Relaxed surfaces of Co18Ge3Au20 (P-3)

Miller indices refer to the conventional cell with roughly a = 5.0 Å, c = 27.6 Å. A slab's termination, or an adsorbate's site, needn't be the most stable one. Unless it was free, the lattice is the bulk crystal's, which may come from another functional.

A (0001) slab with C added as an adsorbate (20 Au, 1 C, 18 Co and 3 Ge atoms, net moment 32.2 μB), relaxed in r2SCAN with the first 35 atoms held:
42
Lattice="4.9827 0 0 -2.4913 4.3151 0 0 0 39.5456" pbc="T T F"
Au -0.83 1.439 5.833
Au 1.66 2.877 5.833
Au -0.83 4.314 5.833
Au 3.319 0.003 8.319
Au 0.835 1.439 8.319
Au 3.32 2.873 8.319
Au -0.805 1.436 10.769
Au 1.65 2.9 10.769
Au -0.845 4.295 10.769
Ge 2.491 1.438 13.091
Co 0.027 1.447 13.272
Co -1.252 3.568 13.272
Co 1.224 3.615 13.272
Co 1.237 0.705 15.287
Co 3.754 0.719 15.287
Co 0 2.877 15.268
Co 2.483 2.891 15.287
Co 0 0 17.298
Co 2.491 0 17.298
Co -1.246 2.158 17.298
Co 1.246 2.158 17.298
Co 0.008 1.424 19.31
Co 2.491 1.438 19.329
Co -1.262 3.596 19.31
Co 1.254 3.61 19.31
Co 1.267 0.7 21.324
Co 3.743 0.747 21.324
Co 2.464 2.868 21.324
Ge 0 2.877 21.506
Au 3.336 0.02 23.827
Au 0.841 1.416 23.827
Au 3.297 2.879 23.827
Au -0.827 1.44 26.283
Au 1.657 2.879 26.283
Au -0.83 4.311 26.283
Au 3.322 2.862 28.734
Au 0.85 4.288 28.736
Au 0.846 1.426 28.774
C 0.745 1.237 30.987
Ge 2.296 3.918 31.049
Au 2.729 1.438 31.554
Au -0.069 3.054 31.567

A (0001) slab (20 Au, 18 Co and 3 Ge atoms, net moment 32.4 μB), relaxed in r2SCAN with the first 35 atoms held:
41
Lattice="4.9827 0 0 -2.4913 4.3151 0 0 0 39.5456" pbc="T T F"
Au -0.83 1.439 5.833
Au 1.66 2.877 5.833
Au -0.83 4.314 5.833
Au 3.319 0.003 8.319
Au 0.835 1.439 8.319
Au 3.32 2.873 8.319
Au -0.805 1.436 10.769
Au 1.65 2.9 10.769
Au -0.845 4.295 10.769
Ge 2.491 1.438 13.091
Co 0.027 1.447 13.272
Co -1.252 3.568 13.272
Co 1.224 3.615 13.272
Co 1.237 0.705 15.287
Co 3.754 0.719 15.287
Co 0 2.877 15.268
Co 2.483 2.891 15.287
Co 0 0 17.298
Co 2.491 0 17.298
Co -1.246 2.158 17.298
Co 1.246 2.158 17.298
Co 0.008 1.424 19.31
Co 2.491 1.438 19.329
Co -1.262 3.596 19.31
Co 1.254 3.61 19.31
Co 1.267 0.7 21.324
Co 3.743 0.747 21.324
Co 2.464 2.868 21.324
Ge 0 2.877 21.506
Au 3.336 0.02 23.827
Au 0.841 1.416 23.827
Au 3.297 2.879 23.827
Au -0.827 1.44 26.283
Au 1.657 2.879 26.283
Au -0.83 4.311 26.283
Au 0.819 1.419 28.741
Au 3.315 2.881 28.744
Au 0.841 4.303 28.735
Ge 2.47 4.209 31.145
Au 2.486 1.388 31.224
Au 0.003 2.823 31.246

A (0001) slab with CH3 added as an adsorbate (20 Au, 1 C, 18 Co, 3 Ge and 3 H atoms, net moment 32.3 μB), relaxed in r2SCAN with the first 35 atoms held:
45
Lattice="4.9827 0 0 -2.4913 4.3151 0 0 0 39.5456" pbc="T T F"
Au -0.83 1.439 5.833
Au 1.66 2.877 5.833
Au -0.83 4.314 5.833
Au 3.319 0.003 8.319
Au 0.835 1.439 8.319
Au 3.32 2.873 8.319
Au -0.805 1.436 10.769
Au 1.65 2.9 10.769
Au -0.845 4.295 10.769
Ge 2.491 1.438 13.091
Co 0.027 1.447 13.272
Co -1.252 3.568 13.272
Co 1.224 3.615 13.272
Co 1.237 0.705 15.287
Co 3.754 0.719 15.287
Co 0 2.877 15.268
Co 2.483 2.891 15.287
Co 0 0 17.298
Co 2.491 0 17.298
Co -1.246 2.158 17.298
Co 1.246 2.158 17.298
Co 0.008 1.424 19.31
Co 2.491 1.438 19.329
Co -1.262 3.596 19.31
Co 1.254 3.61 19.31
Co 1.267 0.7 21.324
Co 3.743 0.747 21.324
Co 2.464 2.868 21.324
Ge 0 2.877 21.506
Au 3.336 0.02 23.827
Au 0.841 1.416 23.827
Au 3.297 2.879 23.827
Au -0.827 1.44 26.283
Au 1.657 2.879 26.283
Au -0.83 4.311 26.283
Au 0.85 1.428 28.63
Au 0.826 4.291 28.609
Au 3.196 3.043 29.732
Au 2.632 0.713 31.286
Au 0.458 2.339 31.341
Ge 2.459 4.253 31.868
C 2.817 3.638 33.713
H 2.768 2.551 33.752
H -1.182 3.981 34.027
H 2.045 4.066 34.353

A (0001) slab (20 Au, 18 Co and 3 Ge atoms, net moment 32.3 μB), relaxed in r2SCAN with the first 35 atoms held:
41
Lattice="4.9827 0 0 -2.4913 4.3151 0 0 0 39.5456" pbc="T T F"
Au -0.83 1.439 5.833
Au 1.66 2.877 5.833
Au -0.83 4.314 5.833
Au 3.319 0.003 8.319
Au 0.835 1.439 8.319
Au 3.32 2.873 8.319
Au -0.805 1.436 10.769
Au 1.65 2.9 10.769
Au -0.845 4.295 10.769
Ge 2.491 1.438 13.091
Co 0.027 1.447 13.272
Co -1.252 3.568 13.272
Co 1.224 3.615 13.272
Co 1.237 0.705 15.287
Co 3.754 0.719 15.287
Co 0 2.877 15.268
Co 2.483 2.891 15.287
Co 0 0 17.298
Co 2.491 0 17.298
Co -1.246 2.158 17.298
Co 1.246 2.158 17.298
Co 0.008 1.424 19.31
Co 2.491 1.438 19.329
Co -1.262 3.596 19.31
Co 1.254 3.61 19.31
Co 1.267 0.7 21.324
Co 3.743 0.747 21.324
Co 2.464 2.868 21.324
Ge 0 2.877 21.506
Au 3.336 0.02 23.827
Au 0.841 1.416 23.827
Au 3.297 2.879 23.827
Au -0.827 1.44 26.283
Au 1.657 2.879 26.283
Au -0.83 4.311 26.283
Au 0.834 1.428 28.669
Au 3.305 2.866 28.791
Au 0.847 4.285 28.787
Ge 2.012 3.422 31.195
Au 1.943 0.49 31.281
Au -0.515 1.905 31.287
